Relaxed point defects in SrTiN2 (P4/nmm)

Each is one defect in a periodic cell, named by the atoms that it adds and removes. Nearby atoms may have rearranged, and its site needn't be the most stable one. Unless it was free, the lattice is the bulk crystal's, which may come from another functional.

One N vacancy (N31Sr16Ti16, charge +3), loosely relaxed in r2SCAN:
63
Lattice="0 7.758 -7.7066 7.758 0 -7.7066 -7.758 0 -7.7066" pbc="T T T"
N -2.904 6.785 -19.266
N 1.091 6.911 -19.266
Ti -0.981 6.788 -18.607
Ti 2.907 6.607 -18.527
N -0.975 2.91 -16.8
N -4.848 6.812 -16.752
N -0.963 6.791 -16.801
N 2.906 6.771 -16.723
Sr 0.968 4.805 -16.621
Sr -2.905 4.897 -16.621
Sr -1.01 2.914 -14.211
Sr 2.905 2.925 -14.182
Sr -4.844 6.777 -14.18
Sr -0.93 6.787 -14.211
Sr 2.911 6.797 -14.173
Sr 6.744 6.784 -14.208
N 0.952 0.967 -14.104
N -2.913 4.85 -14.031
N 0.975 4.85 -14.03
N 4.848 4.844 -14.026
Ti -2.938 0.97 -12.26
Ti 0.787 0.969 -12.301
Ti -6.79 4.84 -12.221
Ti -2.908 4.835 -12.225
Ti 0.97 4.864 -12.224
Ti 4.851 4.861 -12.22
N -1.001 0.976 -11.657
N 1.106 2.776 -11.56
N 4.728 2.79 -11.562
N -2.902 2.918 -11.56
N -0.969 4.851 -11.562
N 6.788 4.85 -11.561
N 0.963 6.782 -11.561
N -3.044 6.924 -11.561
N -4.843 4.819 -11.467
N 2.904 4.882 -11.464
Ti -4.85 2.882 -10.863
Ti -0.984 2.911 -10.899
Ti 6.799 2.912 -10.9
Ti -0.955 6.79 -10.898
Ti 2.91 6.819 -10.861
Ti 2.912 3.093 -10.82
N -0.97 2.907 -9.093
N -0.97 6.796 -9.093
N -4.849 2.89 -9.047
N 2.913 2.931 -9.016
Sr -6.779 0.974 -8.948
Sr -2.917 0.968 -8.949
Sr 0.955 0.975 -8.941
Sr 4.862 0.969 -8.942
Sr -2.905 4.81 -8.91
Sr 0.964 4.891 -8.911
Sr -0.923 2.915 -6.503
Sr 2.909 2.901 -6.466
N -2.89 0.975 -6.399
N 0.992 0.972 -6.369
N 4.829 0.969 -6.37
N 0.973 4.856 -6.321
Ti -2.726 0.973 -4.595
Ti 1 0.972 -4.553
N -0.937 0.966 -3.951
N 2.91 0.971 -3.855
N 0.964 2.916 -3.854

One N vacancy (N31Sr16Ti16, charge +1), relaxed in r2SCAN:
63
Lattice="0 7.758 -7.7066 7.758 0 -7.7066 -7.758 0 -7.7066" pbc="T T T"
N -2.909 6.79 -19.267
N 1.024 6.844 -19.267
Ti 2.911 6.721 -18.569
Ti -0.968 6.792 -18.609
N -0.975 2.91 -16.784
N -4.844 6.798 -16.763
N -0.964 6.792 -16.784
N 2.914 6.781 -16.747
Sr 0.965 4.839 -16.649
Sr -2.904 4.863 -16.65
Sr -0.988 2.912 -14.186
Sr 2.913 2.913 -14.174
Sr -4.851 6.788 -14.174
Sr -0.951 6.789 -14.186
Sr 2.908 6.797 -14.169
Sr 6.777 6.784 -14.179
N 0.961 0.975 -14.081
N 0.975 4.847 -14.045
N 4.847 4.845 -14.045
N -2.913 4.852 -14.046
Ti 0.901 0.973 -12.259
Ti -2.919 0.97 -12.24
Ti -2.907 4.849 -12.226
Ti 4.848 4.848 -12.22
Ti -6.786 4.852 -12.219
Ti 0.969 4.851 -12.225
N -0.973 0.969 -11.614
N -2.902 2.917 -11.559
N 1.028 2.853 -11.56
N 4.795 2.857 -11.562
N -0.969 4.85 -11.561
N 6.789 4.85 -11.562
N -2.967 6.848 -11.561
N 0.963 6.783 -11.56
N -4.85 4.846 -11.509
N 2.911 4.855 -11.508
Ti -4.85 2.901 -10.882
Ti -0.971 2.913 -10.897
Ti 6.787 2.909 -10.903
Ti 2.908 2.98 -10.863
Ti -0.968 6.788 -10.896
Ti 2.911 6.799 -10.882
N -4.855 2.904 -9.056
N -0.966 2.907 -9.076
N -0.973 6.795 -9.076
Sr -6.782 0.969 -8.953
Sr -2.915 0.973 -8.953
N 2.906 2.92 -9.04
Sr 0.969 0.968 -8.949
Sr 4.851 0.975 -8.949
Sr -2.908 4.831 -8.936
Sr 0.969 4.869 -8.935
Sr -0.958 2.916 -6.473
Sr 2.912 2.904 -6.462
N -2.9 0.967 -6.376
N 0.977 0.976 -6.359
N 4.843 0.965 -6.359
N 0.972 4.854 -6.338
Ti -2.839 0.969 -4.554
Ti 0.98 0.972 -4.533
N -0.966 0.973 -3.907
N 2.909 0.971 -3.856
N 0.97 2.91 -3.854

One N vacancy (N31Sr16Ti16, charge -1), loosely relaxed in r2SCAN:
63
Lattice="0 7.758 -7.7066 7.758 0 -7.7066 -7.758 0 -7.7066" pbc="T T T"
N -2.9 6.782 -19.267
N 1.034 6.854 -19.267
Ti 2.921 6.715 -18.579
Ti -0.974 6.798 -18.625
N -0.97 2.902 -16.789
N -4.852 6.804 -16.757
N -0.969 6.8 -16.789
Sr 0.981 4.838 -16.659
Sr -2.92 4.863 -16.66
N 2.922 6.784 -16.734
Sr -0.986 2.921 -14.186
Sr 2.91 2.905 -14.166
Sr -4.849 6.794 -14.166
Sr -0.953 6.779 -14.186
Sr 2.894 6.796 -14.162
Sr 6.776 6.801 -14.17
N 0.964 0.983 -14.092
N 0.973 4.837 -14.047
N 4.84 4.85 -14.039
N -2.911 4.862 -14.048
Ti -2.921 0.983 -12.228
Ti 0.897 0.983 -12.247
Ti -6.78 4.845 -12.204
Ti 0.959 4.847 -12.198
Ti -2.898 4.853 -12.199
Ti 4.842 4.855 -12.203
N -0.975 0.953 -11.65
N 4.785 2.847 -11.563
N -2.914 2.906 -11.56
N 1.028 2.854 -11.559
N -0.969 4.85 -11.562
N 6.789 4.85 -11.561
N -2.966 6.847 -11.56
N 0.975 6.795 -11.561
N -4.867 4.844 -11.471
N 2.928 4.857 -11.47
Ti -4.837 2.899 -10.893
Ti -0.966 2.922 -10.924
Ti 6.792 2.903 -10.919
Ti 2.899 2.985 -10.874
Ti -0.973 6.779 -10.922
Ti 2.898 6.802 -10.894
N -0.956 2.91 -9.075
N -0.983 6.792 -9.074
Sr -6.782 0.955 -8.959
Sr -2.915 0.987 -8.96
Sr 0.976 0.971 -8.956
Sr 4.844 0.971 -8.956
N -4.846 2.898 -9.05
N 2.899 2.917 -9.029
Sr -2.899 4.833 -8.936
Sr 0.96 4.867 -8.936
Sr -0.957 2.899 -6.464
Sr 2.926 2.905 -6.456
N -2.903 0.959 -6.388
N 0.983 0.967 -6.366
N 4.838 0.974 -6.365
N 0.979 4.849 -6.334
Ti -2.835 0.96 -4.543
Ti 0.982 0.959 -4.522
N -0.964 0.989 -3.944
N 2.909 0.971 -3.856
N 0.961 2.919 -3.855

One N vacancy (N31Sr16Ti16, charge +2, atomic moments summing to 0.6 μB), relaxed in r2SCAN:
63
Lattice="0 7.758 -7.7066 7.758 0 -7.7066 -7.758 0 -7.7066" pbc="T T T"
N 1.044 6.864 -19.267
Ti 2.91 6.671 -18.559
Ti -0.976 6.79 -18.606
N -0.975 2.906 -16.79
N -4.845 6.802 -16.759
N -0.964 6.795 -16.789
N 2.912 6.776 -16.747
Sr 0.961 4.825 -16.64
Sr -2.9 4.876 -16.639
Sr -0.997 2.918 -14.195
Sr 2.909 2.916 -14.181
Sr -4.849 6.784 -14.181
Sr -0.942 6.783 -14.194
Sr 2.908 6.802 -14.176
Sr 6.764 6.78 -14.189
N 0.956 0.972 -14.081
N 0.979 4.847 -14.04
N 4.843 4.845 -14.038
N -2.917 4.852 -14.04
Ti 0.851 0.971 -12.269
Ti -2.926 0.97 -12.248
Ti -6.788 4.844 -12.222
Ti -2.906 4.842 -12.227
Ti 0.968 4.859 -12.227
Ti 4.849 4.856 -12.222
N -0.982 0.972 -11.634
N 1.052 2.83 -11.561
N 4.775 2.837 -11.561
N -2.903 2.917 -11.56
N 6.788 4.85 -11.562
N -0.969 4.851 -11.562
N 0.964 6.784 -11.56
N 4.851 6.788 -11.56
N -2.99 6.872 -11.56
N -4.847 4.838 -11.489
N 2.908 4.863 -11.487
Ti -4.85 2.894 -10.874
Ti -0.978 2.914 -10.896
Ti 6.794 2.911 -10.9
Ti 2.909 3.03 -10.852
Ti -0.961 6.788 -10.895
Ti 2.91 6.807 -10.873
N -4.853 2.9 -9.053
N -0.967 2.903 -9.082
N -0.973 6.799 -9.082
N 2.908 2.926 -9.039
Sr -6.777 0.97 -8.946
Sr -2.92 0.972 -8.947
Sr 0.965 0.97 -8.942
Sr 4.855 0.973 -8.941
Sr -2.902 4.822 -8.928
Sr 0.962 4.878 -8.927
Sr -0.944 2.92 -6.483
Sr 2.912 2.898 -6.469
N -2.895 0.97 -6.376
N 0.982 0.975 -6.363
N 4.839 0.966 -6.362
N 0.977 4.854 -6.332
Ti -2.789 0.971 -4.564
Ti 0.987 0.972 -4.542
N -0.957 0.97 -3.929
N 2.909 0.971 -3.855
N 0.968 2.912 -3.854

One Ti vacancy (N32Sr16Ti15, charge -4), loosely relaxed in r2SCAN:
63
Lattice="0 7.758 -7.7066 7.758 0 -7.7066 -7.758 0 -7.7066" pbc="T T T"
N 0.969 6.64 -18.994
Ti -0.965 6.792 -18.573
Ti 2.903 6.795 -18.572
N -1.011 2.947 -16.806
N -4.806 6.75 -16.806
Sr 0.976 4.847 -16.656
N -1.021 6.735 -16.719
N 2.953 6.741 -16.721
Sr -2.909 4.848 -16.632
N 0.966 0.969 -14.514
Sr -0.806 2.757 -14.163
Sr -0.979 6.78 -14.179
Sr 2.928 6.78 -14.173
Sr -5.009 6.947 -14.163
Sr 2.732 2.735 -14.098
N -2.91 4.849 -14.095
N 0.965 4.812 -14.052
N 4.846 4.847 -14.11
Sr 6.965 6.956 -14.097
Ti -2.908 4.849 -12.272
Ti 4.851 4.848 -12.28
Ti -2.899 0.976 -12.193
Ti 0.965 4.841 -12.193
Ti -6.781 4.857 -12.196
N -2.924 2.928 -11.602
N 4.86 2.927 -11.623
N -4.83 4.833 -11.602
N 6.771 4.839 -11.623
N -0.986 4.865 -11.604
N 2.93 4.859 -11.621
N -2.892 6.771 -11.602
N 0.974 6.786 -11.564
N 4.841 6.77 -11.626
N -1.115 0.969 -11.287
N 3.057 0.971 -11.289
N 0.972 3.056 -11.288
Ti -4.821 2.936 -10.915
Ti -0.961 2.903 -10.867
Ti 2.907 2.906 -10.867
Ti 6.768 2.93 -10.924
Ti -0.996 6.762 -10.915
Ti 2.931 6.768 -10.924
Sr 0.97 0.969 -9.313
Sr -6.784 0.972 -9.13
N -4.806 2.95 -9.089
N -1.006 6.753 -9.09
Sr -2.903 0.978 -8.952
N -1.012 2.957 -9.015
N 2.961 2.961 -9.013
Sr 0.964 4.85 -8.951
Sr 4.841 0.961 -8.95
Sr -2.906 4.852 -8.912
Sr -0.986 2.925 -6.464
Sr 2.921 2.913 -6.472
N 0.969 0.969 -6.353
N -2.952 0.959 -6.348
N 4.9 0.981 -6.345
N 0.983 4.886 -6.348
Ti -2.917 0.963 -4.489
Ti 0.971 0.97 -4.527
N -0.972 0.972 -3.857
N 2.914 0.967 -3.859
N 0.968 2.913 -3.859

One Ti vacancy (N32Sr16Ti15, charge -3, atomic moments summing to 0.7 μB), loosely relaxed in r2SCAN:
63
Lattice="0 7.758 -7.7066 7.758 0 -7.7066 -7.758 0 -7.7066" pbc="T T T"
N 0.972 6.649 -19.023
Ti -0.96 6.797 -18.581
Ti 2.902 6.798 -18.579
N -0.988 2.931 -16.786
N -4.833 6.769 -16.786
Sr -2.906 4.854 -16.655
Sr 0.972 4.872 -16.665
N -1.014 6.747 -16.728
N 2.956 6.745 -16.73
N 0.971 0.969 -14.448
Sr -0.91 2.849 -14.153
Sr -0.971 6.78 -14.183
Sr 2.91 6.787 -14.178
Sr -4.9 6.851 -14.153
Sr 2.849 2.842 -14.121
N -2.911 4.845 -14.098
N 0.97 4.798 -14.054
N 4.849 4.849 -14.104
Sr 6.85 6.856 -14.121
Ti -2.908 4.849 -12.264
Ti 4.85 4.849 -12.267
Ti -2.899 0.974 -12.194
Ti 0.967 4.839 -12.194
Ti -6.783 4.858 -12.195
N -4.851 0.967 -11.552
N -2.926 2.928 -11.606
N 4.861 2.928 -11.614
N -4.83 4.832 -11.606
N 6.771 4.838 -11.614
N -0.986 4.866 -11.608
N 2.93 4.86 -11.613
N -2.89 6.77 -11.607
N 4.839 6.77 -11.615
N -6.791 2.907 -11.55
N 0.974 6.791 -11.549
N -1.109 0.971 -11.314
N 3.052 0.969 -11.316
N 0.971 3.047 -11.318
Ti -4.828 2.93 -10.911
Ti -0.96 2.901 -10.874
Ti 2.902 2.901 -10.873
Ti 6.775 2.924 -10.914
Ti -0.989 6.768 -10.91
Ti 2.924 6.774 -10.914
Sr 0.975 0.972 -9.322
Sr -6.79 0.971 -9.071
N -4.83 2.931 -9.076
N -0.987 6.765 -9.076
Sr -2.893 0.971 -8.96
Sr 4.833 0.965 -8.959
N -1.013 2.949 -9.025
N 2.962 2.956 -9.021
Sr 0.968 4.823 -8.96
Sr -2.908 4.847 -8.931
Sr -0.968 2.918 -6.471
Sr 2.905 2.91 -6.475
N 0.967 0.967 -6.354
N -2.949 0.967 -6.35
N 4.895 0.975 -6.348
N 0.976 4.902 -6.349
Ti -2.917 0.965 -4.489
Ti 0.971 0.97 -4.532
N -0.966 0.973 -3.844

One interstitial N atom (N33Sr16Ti16, charge +1), loosely relaxed in r2SCAN:
65
Lattice="0 7.758 -7.7066 7.758 0 -7.7066 -7.758 0 -7.7066" pbc="T T T"
N 0.911 6.726 -19.268
Ti 2.86 6.668 -18.601
Ti -0.991 6.756 -18.597
N -0.984 2.908 -16.766
N 2.921 6.723 -16.763
N -4.844 6.83 -16.766
N -0.961 6.779 -16.773
Sr 0.953 4.808 -16.642
Sr -2.882 4.906 -16.609
Sr -0.987 2.905 -14.186
Sr 2.914 2.912 -14.153
Sr -4.849 6.773 -14.153
Sr -0.902 6.784 -14.207
Sr 2.915 6.784 -14.162
Sr 6.749 6.779 -14.183
N 0.914 0.975 -14.062
N 0.98 4.836 -14.054
N 4.849 4.837 -14.065
N -2.874 4.862 -14.04
N 2.999 0.669 -12.155
Ti 0.852 0.918 -12.225
Ti -2.919 0.971 -12.24
Ti -6.818 4.824 -12.235
Ti 4.846 4.842 -12.24
Ti -2.891 4.854 -12.223
Ti 0.974 4.858 -12.232
N -4.843 0.974 -11.561
N -0.994 0.961 -11.554
N -2.904 2.911 -11.559
N 0.996 2.889 -11.565
N 4.801 2.86 -11.558
N -4.858 4.821 -11.563
N 6.754 4.812 -11.563
N -0.965 4.85 -11.563
N 2.904 4.891 -11.573
N -2.927 6.813 -11.554
N 0.969 6.787 -11.559
N 4.842 6.784 -11.59
N -6.789 2.901 -11.53
N 2.612 1.056 -10.965
Ti -4.844 2.897 -10.875
Ti -0.962 2.928 -10.893
Ti 6.785 2.904 -10.884
Ti -0.959 6.789 -10.886
Ti 2.917 6.811 -10.885
Ti 2.924 3.073 -10.775
N -0.95 2.937 -9.076
N -0.979 6.797 -9.064
Sr -6.793 0.98 -8.956
Sr -2.885 0.98 -8.975
Sr 0.969 0.962 -8.966
Sr 4.853 0.971 -8.963
N -4.844 2.906 -9.048
N 2.926 3.101 -8.969
Sr -2.901 4.825 -8.94
Sr 0.966 4.913 -8.919
Sr -0.918 2.931 -6.507
N -2.718 0.983 -6.443
N 1.012 0.976 -6.354
N 4.842 0.972 -6.361
Sr 2.923 2.936 -6.437
N 0.955 4.853 -6.353
Ti -2.743 0.983 -4.638
Ti 0.994 0.976 -4.528
N -0.926 0.961 -3.839

One interstitial N atom (N33Sr16Ti16, charge +3), loosely relaxed in r2SCAN:
65
Lattice="0 7.758 -7.7066 7.758 0 -7.7066 -7.758 0 -7.7066" pbc="T T T"
N 0.969 6.732 -19.332
N -2.916 6.844 -19.166
Ti 2.881 6.746 -18.597
Ti -0.933 6.766 -18.603
N -1.05 2.865 -16.833
N -0.893 6.79 -16.783
N 2.905 6.763 -16.788
Sr -2.841 4.847 -16.629
Sr 0.961 4.841 -16.65
N -4.474 7.297 -16.359
Sr -0.959 2.91 -14.18
Sr 2.827 2.909 -14.244
Sr -0.964 6.716 -14.203
Sr 2.92 6.81 -14.19
Sr 6.761 6.796 -14.191
N 0.844 0.963 -14.014
N -2.907 4.766 -14.049
N 1.015 4.922 -13.996
N 4.794 4.899 -14.028
Sr -5.006 6.418 -13.878
Ti -2.869 0.999 -12.234
Ti 0.946 0.972 -12.213
Ti -6.864 4.767 -12.203
Ti -2.89 4.811 -12.229
Ti 1.016 4.916 -12.17
Ti 4.804 4.866 -12.21
N 4.767 2.863 -11.81
N -4.872 4.809 -11.655
N -2.963 6.792 -11.658
N 1.021 2.959 -11.623
N -0.934 4.908 -11.589
N 2.911 0.943 -11.518
N -0.934 0.991 -11.472
N -2.857 2.911 -11.498
N 6.728 4.811 -11.535
N 2.923 4.969 -11.302
N 1.013 6.869 -11.315
Ti 6.72 2.862 -10.952
Ti -4.854 2.932 -10.902
Ti 2.92 2.939 -10.892
Ti -0.892 2.986 -10.924
Ti -0.989 6.831 -10.906
Ti 2.98 6.948 -10.791
Sr -2.543 1.131 -9.246
N 2.946 2.914 -9.069
N -4.849 3.04 -9.102
N -0.862 3.011 -9.071
N -1.021 6.841 -9.089
Sr 0.929 4.829 -8.971
Sr 1.046 0.966 -8.946
Sr 4.83 0.953 -8.931
Sr -6.796 1.055 -8.876
Sr -2.914 4.871 -8.933
N -4.415 0.538 -7.709
N -3.419 0.594 -6.757
Sr 2.908 2.838 -6.469
Sr -0.951 2.951 -6.446
N 0.961 0.933 -6.347
N 4.87 0.976 -6.337
N 0.864 4.743 -6.348
Ti -3.068 0.897 -4.629
Ti 0.938 0.957 -4.525
N -1.092 0.953 -4.115
N 2.933 0.97 -3.899
N 0.919 2.857 -3.791

One interstitial N atom (N33Sr16Ti16, charge -3), loosely relaxed in r2SCAN:
65
Lattice="0 7.758 -7.7066 7.758 0 -7.7066 -7.758 0 -7.7066" pbc="T T T"
N 0.926 6.807 -19.171
Ti -1.009 6.77 -18.571
Ti 2.914 6.832 -18.626
N -4.844 6.401 -16.92
N 2.905 6.851 -16.78
N -0.94 2.965 -16.745
Sr -2.912 4.81 -16.655
Sr 0.974 4.878 -16.653
N -0.994 6.727 -16.746
Sr 2.906 2.796 -14.178
Sr -1.007 2.905 -14.174
Sr 2.912 6.74 -14.167
Sr -0.933 6.791 -14.177
Sr 6.752 6.78 -14.171
Sr -4.849 6.879 -14.177
N 0.911 4.82 -14.086
N 4.892 4.817 -14.094
N -2.852 4.877 -14.084
N 0.584 0.975 -13.91
Ti 0.954 4.806 -12.261
Ti 4.861 4.803 -12.265
Ti -6.796 4.886 -12.262
Ti -2.892 4.888 -12.259
Ti -2.951 0.962 -12.201
Ti 0.854 0.969 -12.161
N 2.911 0.972 -11.683
N -2.925 2.955 -11.661
N 2.917 4.756 -11.728
N -4.852 4.942 -11.713
N 0.988 6.74 -11.657
N 4.845 6.743 -11.664
N 6.793 4.847 -11.582
N 0.928 2.903 -11.455
N 4.899 2.891 -11.457
N -0.969 4.849 -11.543
N -2.865 6.799 -11.461
N -4.846 0.967 -11.442
N -1.06 0.975 -11.4
Ti -4.844 3.021 -10.959
Ti 2.909 6.668 -10.962
Ti -1.012 2.918 -10.858
Ti 2.905 2.864 -10.921
Ti 6.832 2.923 -10.863
Ti -0.929 6.777 -10.858
N -4.843 3.284 -9.208
N 2.913 2.841 -9.073
Sr 0.926 0.971 -8.956
Sr 4.889 0.962 -8.955
N -1 2.95 -9.028
Sr 0.965 4.808 -8.952
Sr -2.902 4.886 -8.95
N -0.94 6.746 -9.028
Sr -6.69 0.966 -8.944
Sr -3.018 0.965 -8.943
N -4.855 0.956 -7.705
Sr -0.928 2.914 -6.465
Sr 2.91 2.945 -6.462
N 0.934 4.875 -6.386
N 1.038 0.964 -6.344
N 4.783 0.968 -6.342
N -2.525 0.974 -6.207
Ti -2.793 0.972 -4.457
Ti 1.015 0.97 -4.497
N 0.983 2.95 -3.96
N -0.873 0.963 -3.698

One interstitial N atom (N33Sr16Ti16, charge +2, atomic moments summing to 0.7 μB), loosely relaxed in r2SCAN:
65
Lattice="0 7.758 -7.7066 7.758 0 -7.7066 -7.758 0 -7.7066" pbc="T T T"
N 0.952 6.74 -19.338
N -2.909 6.839 -19.213
Ti -0.947 6.776 -18.596
Ti 2.873 6.75 -18.604
N -1.046 2.856 -16.836
N -0.898 6.792 -16.776
N 2.886 6.773 -16.789
Sr 0.954 4.84 -16.642
Sr -2.846 4.854 -16.63
N -4.48 7.232 -16.398
Sr 2.845 2.872 -14.256
Sr -0.961 2.924 -14.186
Sr -0.973 6.722 -14.2
Sr 2.926 6.803 -14.178
Sr 6.754 6.805 -14.185
N -2.913 4.774 -14.055
N 0.813 0.986 -14.012
N 1.024 4.92 -13.993
N 4.801 4.888 -14.036
Sr -5.03 6.462 -13.921
Ti -2.872 1.005 -12.225
Ti 0.936 0.975 -12.216
Ti -6.871 4.772 -12.211
Ti -2.898 4.825 -12.235
Ti 1.026 4.917 -12.166
Ti 4.806 4.852 -12.213
N 4.777 2.851 -11.808
N -4.882 4.821 -11.667
N -4.819 0.975 -11.582
N 1.018 2.958 -11.615
N -0.933 4.91 -11.603
N -2.96 6.787 -11.614
N 2.904 0.938 -11.541
N -0.944 1.002 -11.456
N -2.863 2.927 -11.492
N 6.727 4.811 -11.521
N 2.939 4.952 -11.289
N 1.027 6.858 -11.316
Ti 6.718 2.852 -10.956
Ti -4.857 2.943 -10.904
Ti 2.927 2.935 -10.896
Ti -0.895 2.992 -10.912
Ti -0.975 6.831 -10.909
Ti 3.011 6.955 -10.749
Sr -2.585 1.15 -9.202
N 2.955 2.898 -9.069
N -0.87 3.028 -9.067
N -4.867 3.066 -9.109
N -1.008 6.833 -9.086
Sr 0.951 4.833 -8.97
Sr 4.835 0.948 -8.945
Sr -6.755 1.035 -8.865
Sr 1.029 0.981 -8.947
Sr -2.927 4.88 -8.938
N -4.393 0.512 -7.708
N -3.353 0.598 -6.724
Sr 2.896 2.851 -6.469
Sr -0.959 2.931 -6.446
N 0.978 0.925 -6.347
N 4.863 0.992 -6.334
N 0.849 4.747 -6.349
Ti -3.076 0.866 -4.667
Ti 0.944 0.951 -4.52
N -1.074 0.939 -4.127
N 0.919 2.859 -3.799

One interstitial N atom (N33Sr16Ti16, charge -2, atomic moments summing to 0.7 μB), loosely relaxed in r2SCAN:
65
Lattice="0 7.758 -7.7066 7.758 0 -7.7066 -7.758 0 -7.7066" pbc="T T T"
N 0.935 6.804 -19.199
Ti -0.998 6.783 -18.58
Ti 2.913 6.827 -18.622
N -4.79 6.482 -16.88
N -0.954 2.959 -16.755
N -0.987 6.756 -16.752
N 2.907 6.846 -16.783
Sr -2.897 4.822 -16.659
Sr 0.982 4.881 -16.657
Sr 2.912 2.769 -14.246
Sr -0.998 2.924 -14.169
Sr -0.938 6.797 -14.171
Sr 2.92 6.75 -14.168
Sr 6.768 6.795 -14.163
N 0.947 4.824 -14.077
N 4.873 4.815 -14.092
N -2.862 4.861 -14.072
Sr -4.843 6.727 -14.109
N 0.651 1.033 -13.939
Ti 4.857 4.814 -12.263
Ti -2.937 0.968 -12.21
Ti 0.886 0.983 -12.177
Ti 0.971 4.817 -12.249
Ti -6.8 4.87 -12.246
Ti -2.888 4.872 -12.244
N 2.915 0.974 -11.669
N 2.92 4.779 -11.674
N -4.852 4.921 -11.685
N 4.846 6.757 -11.658
N -2.92 2.945 -11.633
N 6.786 4.852 -11.577
N 0.989 6.753 -11.63
N -4.842 0.975 -11.46
N 0.941 2.905 -11.463
N 4.887 2.896 -11.484
N -0.963 4.846 -11.549
N -2.874 6.797 -11.498
N -1.04 0.978 -11.436
Ti -0.999 2.92 -10.86
Ti 2.91 2.878 -10.913
Ti 6.814 2.929 -10.877
Ti -4.837 3.002 -10.934
Ti 2.924 6.709 -10.941
Ti -0.945 6.774 -10.875
N -4.815 3.237 -9.168
N 2.918 2.861 -9.068
Sr -6.848 0.971 -9
Sr 0.937 0.978 -8.956
Sr 4.864 0.969 -8.958
N -0.992 2.941 -9.03
Sr 0.981 4.83 -8.958
Sr -2.895 4.896 -8.953
N -0.95 6.757 -9.042
Sr -2.988 0.972 -8.909
N -4.981 0.782 -7.739
Sr -0.921 2.924 -6.46
Sr 2.91 2.919 -6.456
N 0.942 4.866 -6.372
N 1.027 0.964 -6.341
N 4.804 0.975 -6.347
N -2.581 1.007 -6.245
Ti -2.814 0.98 -4.478
Ti 1.01 0.971 -4.501
N 0.98 2.941 -3.916
N -0.894 0.964 -3.729

One interstitial Sr atom (N32Sr17Ti16, charge +2), loosely relaxed in r2SCAN:
65
Lattice="0 7.758 -7.7066 7.758 0 -7.7066 -7.758 0 -7.7066" pbc="T T T"
N 1.019 6.742 -19.386
N -0.968 4.847 -19.263
N -2.873 6.826 -19.156
Ti -0.883 6.768 -18.625
Ti 2.908 6.754 -18.615
N -1.089 2.916 -16.793
N -0.85 6.78 -16.792
N 2.908 6.758 -16.794
N -4.84 6.732 -16.727
Sr 0.963 4.828 -16.647
Sr -2.901 4.865 -16.649
Sr -0.949 2.913 -14.181
Sr -0.985 6.775 -14.178
Sr 6.806 6.782 -14.184
Sr 2.907 6.873 -14.17
N 0.917 0.975 -14.1
N -2.902 4.725 -14.037
N 0.965 4.963 -14.035
N 4.86 4.96 -14.04
Sr 2.903 3.359 -13.947
Sr -4.838 6.332 -13.948
Ti 1.005 0.971 -12.258
Ti -2.876 0.969 -12.216
Ti -6.811 4.762 -12.207
Ti -2.89 4.76 -12.204
Ti 0.953 4.933 -12.201
Ti 4.875 4.93 -12.207
N 1.011 2.942 -11.674
N 4.802 2.951 -11.68
N -2.949 6.751 -11.675
N -4.84 4.774 -11.603
N -0.969 4.846 -11.567
N 2.903 4.92 -11.604
N -0.897 0.959 -11.517
N 2.911 0.968 -11.502
N -6.822 2.867 -11.448
N -2.865 2.858 -11.442
N 0.927 6.835 -11.44
Ti -4.852 2.872 -10.861
Ti -0.886 2.931 -10.917
Ti 2.912 2.94 -10.909
Ti 6.704 2.925 -10.919
Ti -1.053 6.762 -10.917
Ti 2.914 6.821 -10.863
Sr -7.238 0.979 -9.174
Sr -2.46 0.959 -9.177
N -0.857 2.917 -9.083
N 2.914 2.935 -9.087
N -1.08 6.775 -9.083
Sr 1.059 0.968 -8.953
Sr 4.766 0.968 -8.954
N -4.857 2.962 -9.019
Sr -2.9 4.826 -8.94
Sr 0.964 4.861 -8.938
Sr -4.847 0.967 -7.707
Sr 2.907 2.822 -6.464
Sr -0.987 2.917 -6.478
N -2.85 0.958 -6.394
N 0.94 0.964 -6.33
N 4.876 0.971 -6.331
N 0.959 4.737 -6.334
Ti -2.942 0.964 -4.552
Ti 0.94 0.966 -4.509
N 2.911 0.968 -3.918
N -1.04 0.975 -3.812

One interstitial Ti atom (N32Sr16Ti17, charge +4), loosely relaxed in r2SCAN:
65
Lattice="0 7.758 -7.7066 7.758 0 -7.7066 -7.758 0 -7.7066" pbc="T T T"
N 1.071 6.728 -19.461
N -0.968 4.846 -19.263
N -2.869 6.872 -19.074
Ti 2.907 6.696 -18.588
Ti -0.844 6.777 -18.647
N -1.148 2.918 -16.818
N 2.904 6.688 -16.772
N -0.791 6.777 -16.818
Sr 0.942 4.812 -16.638
Sr -2.878 4.883 -16.637
N -4.846 7.157 -16.589
N 1.343 0.968 -14.239
Sr -0.931 2.938 -14.192
Sr -1.004 6.758 -14.192
Sr 6.828 6.771 -14.191
Sr 2.916 6.901 -14.174
Sr 2.902 3.378 -13.958
N -2.898 4.668 -14.012
N 0.962 5.027 -14.011
N 4.871 5.014 -14.015
Sr -4.842 6.313 -13.959
Ti 1.131 0.975 -12.298
Ti -2.819 0.971 -12.24
Ti -6.799 4.725 -12.187
Ti -2.899 4.721 -12.184
Ti 0.962 4.971 -12.183
Ti 4.863 4.966 -12.186
N 1.057 2.946 -11.756
N 4.75 2.963 -11.752
N -2.995 6.747 -11.756
N -0.802 0.951 -11.641
N -0.969 4.847 -11.567
N -4.831 4.679 -11.48
N 2.894 5.014 -11.481
N 2.91 0.968 -11.359
N -6.825 2.819 -11.366
N -2.851 2.808 -11.37
N 0.914 6.886 -11.369
Ti -0.85 2.92 -10.937
Ti 6.665 2.915 -10.94
Ti 2.913 2.997 -10.882
Ti -1.089 6.774 -10.936
Ti -4.855 2.748 -10.821
Ti 2.918 6.946 -10.824
Sr -7.261 0.974 -9.162
Sr -2.438 0.962 -9.166
N -0.8 2.929 -9.107
N 2.917 3.005 -9.065
N -1.138 6.764 -9.107
Sr 1.083 0.971 -8.95
Sr 4.742 0.961 -8.947
N -4.85 2.535 -8.88
Sr -2.894 4.806 -8.934
Sr 0.955 4.885 -8.934
Ti -4.848 0.966 -7.707
N -3.28 0.965 -6.534
Sr 2.905 2.796 -6.467
Sr -1.01 2.923 -6.481
N 0.873 0.961 -6.352
N 4.949 0.975 -6.349
N 0.95 4.677 -6.309
Ti -3.068 0.958 -4.592
Ti 0.882 0.964 -4.536
N 2.91 0.968 -4.054
N -1.135 0.983 -3.938
